Relaxed surfaces of YMo6Se8 (R-3)

Miller indices refer to the conventional cell with roughly a = 9.5 Å, c = 11.8 Å. A slab's termination, or an adsorbate's site, needn't be the most stable one. Unless it was free, the lattice is the bulk crystal's, which may come from another functional.

A (10-11) slab (24 Mo, 32 Se and 4 Y atoms), relaxed in r2SCAN with the first 22 atoms held:
60
Lattice="6.7613 0 0 0.1228 13.522 0 0 0 28.8215" pbc="T T F"
Se 1.759 5.975 11.907
Se 1.821 12.736 11.907
Se 0.893 2.549 12.744
Se 0.954 9.31 12.744
Mo 3.069 3.944 12.808
Se 5.253 5.206 12.809
Mo 3.13 10.705 12.808
Se 5.314 11.967 12.809
Se 4.327 1.72 13.587
Se 4.388 8.481 13.587
Y 0.061 0.061 14.411
Y 0.123 6.822 14.411
Se 2.619 5.163 15.235
Se 2.68 11.924 15.235
Se 1.692 1.677 16.013
Mo 3.877 2.939 16.014
Se 1.754 8.438 16.013
Mo 3.938 9.7 16.014
Se 6.052 4.333 16.077
Se 6.114 11.094 16.077
Se 5.186 0.907 16.914
Se 5.248 7.668 16.914
Se 2.773 11.651 8.309
Se 2.705 5.138 8.459
Se 1.768 1.901 8.864
Mo 3.922 3.076 9.247
Se 1.752 8.268 9.161
Se 6.052 10.805 9.244
Mo 3.866 9.556 9.295
Se 6.065 4.355 9.4
Y 0.715 13.114 9.429
Se 4.987 0.88 10.015
Se 5.163 7.59 10.142
Mo 1.713 3.896 10.452
Mo 1.754 10.454 10.488
Mo 4.037 11.89 10.594
Mo 3.997 5.232 10.668
Mo 2.907 1.708 11.323
Mo 2.991 8.371 11.409
Mo 5.235 3.039 11.535
Mo 5.272 9.743 11.556
Mo 1.71 3.843 17.286
Mo 1.797 10.662 17.265
Mo 4.078 12.033 17.412
Mo 4.039 5.174 17.498
Mo 2.949 1.651 18.154
Mo 3.031 8.515 18.227
Mo 5.314 9.951 18.334
Mo 5.233 2.987 18.369
Se 1.905 12.815 18.679
Se 1.959 6.002 18.806
Se 0.88 2.528 19.421
Y 6.353 7.29 19.392
Mo 3.203 10.848 19.526
Mo 3.023 3.806 19.575
Se 1.016 9.6 19.577
Se 5.316 12.137 19.66
Se 5.178 4.982 19.957
Se 4.241 1.744 20.362
Se 4.295 8.754 20.513

A (11-20) slab (18 Mo, 24 Se and 3 Y atoms), relaxed in r2SCAN:
45
Lattice="6.7613 0 0 0.1228 9.6044 0 0 0 30.8303" pbc="T T F"
Se 2.588 4.219 7.597
Se 5.9 4.408 8.694
Mo 3.814 5.847 9.071
Se 1.682 7.304 9.428
Mo 3.783 3.305 9.633
Mo 1.598 4.746 9.935
Se 1.635 2.198 10.412
Se 5.13 7.463 10.483
Y 0.328 9.44 11.122
Mo 5.138 4.935 11.17
Mo 2.986 6.445 11.506
Se 5.054 2.314 11.65
Mo 2.849 3.786 12.073
Se 0.829 5.375 12.437
Se 2.716 8.962 12.43
Se 4.249 5.387 13.579
Se 6.065 8.96 13.673
Mo 3.93 0.972 13.868
Se 1.709 2.43 14.162
Mo 3.873 7.954 14.574
Mo 1.743 9.508 14.76
Se 5.202 2.537 15.372
Y 0.061 4.802 15.415
Se 1.682 7.067 15.458
Mo 5.141 0.096 16.07
Mo 3.011 1.65 16.256
Se 5.175 7.174 16.669
Mo 2.954 8.632 16.962
Se 0.819 0.645 17.157
Se 2.636 4.217 17.252
Se 4.169 0.642 18.4
Se 6.055 4.23 18.393
Mo 4.035 5.819 18.758
Se 1.831 7.29 19.181
Mo 3.899 3.159 19.324
Y 6.556 0.165 19.709
Mo 1.747 4.67 19.66
Se 1.754 2.141 20.347
Se 5.25 7.406 20.419
Mo 5.286 4.859 20.895
Mo 3.101 6.3 21.197
Se 5.202 2.3 21.403
Mo 3.07 3.757 21.759
Se 0.984 5.196 22.136
Se 4.296 5.386 23.233

A (01-12) slab (18 Mo, 24 Se and 3 Y atoms), relaxed in r2SCAN:
45
Lattice="6.7613 0 0 0 9.5184 0 0 0 29.9577" pbc="T T F"
Se 4.975 0.001 7.512
Se 1.603 1.142 7.687
Mo 2.855 8.621 8.568
Mo 3.687 1.456 9.102
Se 4.06 6.497 9.516
Se 0.675 7.617 9.524
Mo 4.998 8.876 9.997
Mo 1.446 0.62 10.198
Se 5.767 1.887 10.542
Y 0.162 4.927 10.496
Se 2.351 3.037 10.673
Mo 2.728 7.984 11.16
Mo 3.629 0.909 11.733
Se 5.017 4.786 12.416
Se 1.556 6.016 12.627
Se 4.931 8.367 12.567
Se 1.433 0.019 12.663
Mo 2.846 3.885 13.339
Mo 3.788 6.306 14.02
Se 4.119 1.754 14.31
Se 0.689 2.945 14.395
Mo 5.021 4.119 14.846
Y 6.638 0 14.979
Mo 1.495 5.399 15.111
Se 5.827 6.573 15.563
Se 2.397 7.764 15.648
Mo 2.728 3.213 15.938
Mo 3.67 5.633 16.619
Se 4.96 3.503 17.33
Se 5.082 9.499 17.295
Se 1.584 1.152 17.391
Se 1.498 4.733 17.542
Mo 2.887 8.609 18.225
Mo 3.788 1.535 18.798
Se 4.165 6.482 19.285
Se 0.749 7.631 19.416
Y 6.353 4.592 19.462
Mo 5.07 8.898 19.759
Mo 1.518 0.642 19.961
Se 5.84 1.901 20.434
Se 2.456 3.021 20.442
Mo 2.829 8.062 20.856
Mo 3.66 0.898 21.39
Se 4.913 8.377 22.27
Se 1.54 9.517 22.446

A (2-1-13) slab (24 Mo, 32 Se and 4 Y atoms), relaxed in r2SCAN with the first 27 atoms held:
60
Lattice="6.7613 0 0 0.0614 15.0636 0 0 0 29.1929" pbc="T T F"
Mo 3.069 1.21 11.872
Se 6.052 9.112 11.934
Se 1.759 3.429 11.979
Se 5.253 2.336 12.44
Mo 2.974 5.811 12.636
Mo 1.725 8.153 12.792
Mo 5.282 6.992 13.366
Mo 4.033 9.335 13.523
Se 1.754 12.809 13.719
Se 0.954 6.034 14.224
Se 5.248 11.716 14.179
Mo 3.938 13.936 14.286
Se 2.619 1.209 14.588
Y 0.123 3.062 14.596
Se 4.388 4.914 14.605
Mo 3.13 7.252 14.907
Se 6.052 0.09 14.969
Se 1.821 9.471 15.014
Se 5.314 8.378 15.474
Mo 3.035 11.853 15.67
Mo 1.786 14.195 15.826
Mo 5.343 13.034 16.401
Mo 4.033 0.313 16.557
Se 1.754 3.787 16.753
Se 5.248 2.695 17.213
Mo 3.938 4.914 17.321
Se 1.016 12.075 17.258
Se 1.726 0.328 7.611
Mo 3.849 1.526 8.248
Se 2.717 3.862 8.194
Se 5.152 14.36 8.281
Se 5.998 2.736 8.689
Mo 1.71 1.873 9.662
Mo 3.071 14.703 9.687
Y 0.651 4.728 9.836
Mo 5.249 0.824 10.361
Mo 3.989 3.184 10.376
Se 1.742 7.049 10.507
Se 5.051 5.701 11.046
Se 0.985 14.904 11.17
Mo 3.885 7.954 11.335
Se 2.672 10.254 11.51
Se 4.436 13.841 11.649
Y 6.727 12.021 11.861
Y 0.332 9.2 17.332
Se 2.634 7.322 17.637
Se 4.415 10.952 17.696
Mo 3.236 13.284 17.881
Se 1.887 0.388 18.082
Se 6.061 6.267 18.1
Se 5.352 14.401 18.565
Mo 3.011 2.805 18.681
Mo 1.732 5.183 18.859
Mo 5.29 4.052 19.486
Mo 3.987 6.353 19.599
Se 0.96 3.106 20.223
Se 4.29 2.035 20.696
Mo 3.121 4.314 20.895
Se 1.888 6.567 21.013
Se 5.261 5.525 21.581
